Relaxed surfaces of InCMn3 (Pm-3m)

Miller indices refer to the conventional cell with roughly a = 4.1 Å. A slab's termination, or an adsorbate's site, needn't be the most stable one. Unless it was free, the lattice is the bulk crystal's, which may come from another functional.

A (100) slab (2 C, 2 In and 6 Mn atoms, net moment 2.2 μB), relaxed in RPBE with the first 5 atoms held:
10
Lattice="4.0981 0 0 0 4.0981 0 0 0 20.3495" pbc="T T F"
In 0 0 5.755
Mn 2.049 2.049 5.984
Mn 2.049 0 7.918
Mn 0 2.049 7.918
C 2.049 2.049 7.951
In 0 0 9.876
Mn 2.049 2.049 9.972
Mn 2.049 0 11.87
Mn 0 2.049 11.87
C 2.049 2.049 12.006

A (100) slab with H added as an adsorbate (4 C, 1 H, 4 In and 12 Mn atoms, net moment 2.5 μB), relaxed in RPBE with the first 10 atoms held:
21
Lattice="4.0981 4.0981 0 -4.0981 4.0981 0 0 0 20.3495" pbc="T T F"
In 0 0 5.755
In 0 4.098 5.755
Mn -2.049 2.049 5.984
Mn 2.049 2.049 5.984
Mn 0 2.049 7.918
Mn -2.049 4.098 7.918
Mn 2.049 4.098 7.918
Mn 0 6.147 7.918
C -2.049 2.049 7.951
C 2.049 2.049 7.951
In -0.003 0.003 9.811
Mn -2.055 2.055 9.959
Mn 2.041 2.057 9.968
In 0.008 4.09 9.977
Mn -0.044 1.919 11.911
Mn -2.136 4.13 11.878
Mn 2.179 4.142 11.911
Mn -0.032 6.235 11.878
C -2.084 2.084 11.996
C 2.019 2.079 12.004
H -0.297 0.297 12.673

A (100) slab with H added as an adsorbate (4 C, 1 H, 4 In and 12 Mn atoms, net moment 2.4 μB), relaxed in RPBE with the first 10 atoms held:
21
Lattice="4.0981 4.0981 0 -4.0981 4.0981 0 0 0 20.3495" pbc="T T F"
In 0 0 5.755
In 0 4.098 5.755
Mn -2.049 2.049 5.984
Mn 2.049 2.049 5.984
Mn 0 2.049 7.918
Mn -2.049 4.098 7.918
Mn 2.049 4.098 7.918
Mn 0 6.147 7.918
C -2.049 2.049 7.951
C 2.049 2.049 7.951
In -4.097 4.098 9.801
Mn -2.041 2.051 9.966
In -0.005 4.098 9.979
Mn -2.041 6.145 9.966
Mn 0.042 1.884 11.913
Mn -2.133 4.098 11.898
Mn 2.097 4.098 11.873
Mn 0.042 6.312 11.913
C -2.012 2.046 12.001
C -2.012 6.15 12.001
H -3.781 4.098 12.62

A (100) slab with H added as an adsorbate (4 C, 1 H, 4 In and 12 Mn atoms, net moment 2.5 μB), relaxed in RPBE with the first 10 atoms held:
21
Lattice="4.0981 4.0981 0 -4.0981 4.0981 0 0 0 20.3495" pbc="T T F"
In 0 0 5.755
In 0 4.098 5.755
Mn -2.049 2.049 5.984
Mn 2.049 2.049 5.984
Mn 0 2.049 7.918
Mn -2.049 4.098 7.918
Mn 2.049 4.098 7.918
Mn 0 6.147 7.918
C -2.049 2.049 7.951
C 2.049 2.049 7.951
In 0 0 9.789
Mn -2.049 2.049 9.967
Mn 2.049 2.049 9.967
In 0 4.098 9.984
Mn 0 1.929 11.897
Mn -2.17 4.098 11.897
Mn 2.17 4.098 11.897
Mn 0 6.268 11.897
C -2.049 2.049 12
C 2.049 2.049 12
H 0 0 12.55

A (100) slab (4 C, 4 In and 12 Mn atoms, net moment 4.3 μB), relaxed in RPBE with the first 10 atoms held:
20
Lattice="4.0981 4.0981 0 -4.0981 4.0981 0 0 0 20.3495" pbc="T T F"
In 0 0 5.755
In 0 4.098 5.755
Mn -2.049 2.049 5.984
Mn 2.049 2.049 5.984
Mn 0 2.049 7.918
Mn -2.049 4.098 7.918
Mn 2.049 4.098 7.918
Mn 0 6.147 7.918
C -2.049 2.049 7.951
C 2.049 2.049 7.951
In 0 0 9.876
In 0 4.098 9.874
Mn -2.049 2.049 9.969
Mn 2.049 2.049 9.969
Mn 0.001 2.047 11.87
Mn -2.05 4.098 11.869
Mn 2.051 4.097 11.87
Mn 0 6.148 11.869
C -2.049 2.049 12.008
C -2.048 6.147 12.007

A (100) slab with CH3 added as an adsorbate (5 C, 3 H, 4 In and 12 Mn atoms, net moment 3.7 μB), relaxed in RPBE with the first 10 atoms held:
24
Lattice="4.0981 4.0981 0 -4.0981 4.0981 0 0 0 20.3495" pbc="T T F"
C -2.049 2.049 5.855
C 2.049 2.049 5.855
Mn 0 2.049 5.982
Mn -2.049 4.098 5.982
Mn 2.049 4.098 5.982
Mn 0 6.147 5.982
Mn -2.049 2.049 7.904
Mn 2.049 2.049 7.904
In 0 0 7.951
In 0 4.098 7.951
Mn 0.014 2.048 9.937
Mn -2.049 4.11 9.941
Mn 2.049 4.081 9.933
Mn -0.014 6.147 9.937
C 2.049 6.144 9.868
C -2.049 6.144 9.952
Mn 2.049 6.144 11.812
In 0.009 4.096 12.022
In 4.089 4.096 12.022
Mn -2.049 6.124 12.054
C -2.049 6.044 14.155
H -2.049 5.008 14.522
H 1.16 2.447 14.563
H -1.16 6.546 14.563

A (100) slab with CH3 added as an adsorbate (5 C, 3 H, 4 In and 12 Mn atoms, net moment 3.4 μB), relaxed in RPBE with the first 10 atoms held:
24
Lattice="4.0981 4.0981 0 -4.0981 4.0981 0 0 0 20.3495" pbc="T T F"
In 0 0 5.755
In 0 4.098 5.755
Mn -2.049 2.049 5.984
Mn 2.049 2.049 5.984
Mn 0 2.049 7.918
Mn -2.049 4.098 7.918
Mn 2.049 4.098 7.918
Mn 0 6.147 7.918
C -2.049 2.049 7.951
C 2.049 2.049 7.951
In -4.056 4.098 9.909
In -0.042 4.098 9.914
Mn 2.05 2.062 9.969
Mn 2.05 6.135 9.969
Mn -0.001 2.048 11.868
Mn 2.053 4.098 11.853
Mn -0.001 6.149 11.868
C -2.049 2.059 11.991
C -2.049 6.137 11.991
Mn -2.066 4.098 12.374
C -2.099 4.098 14.416
H -1.046 4.098 14.741
H -2.597 3.196 14.794
H -2.597 5 14.794
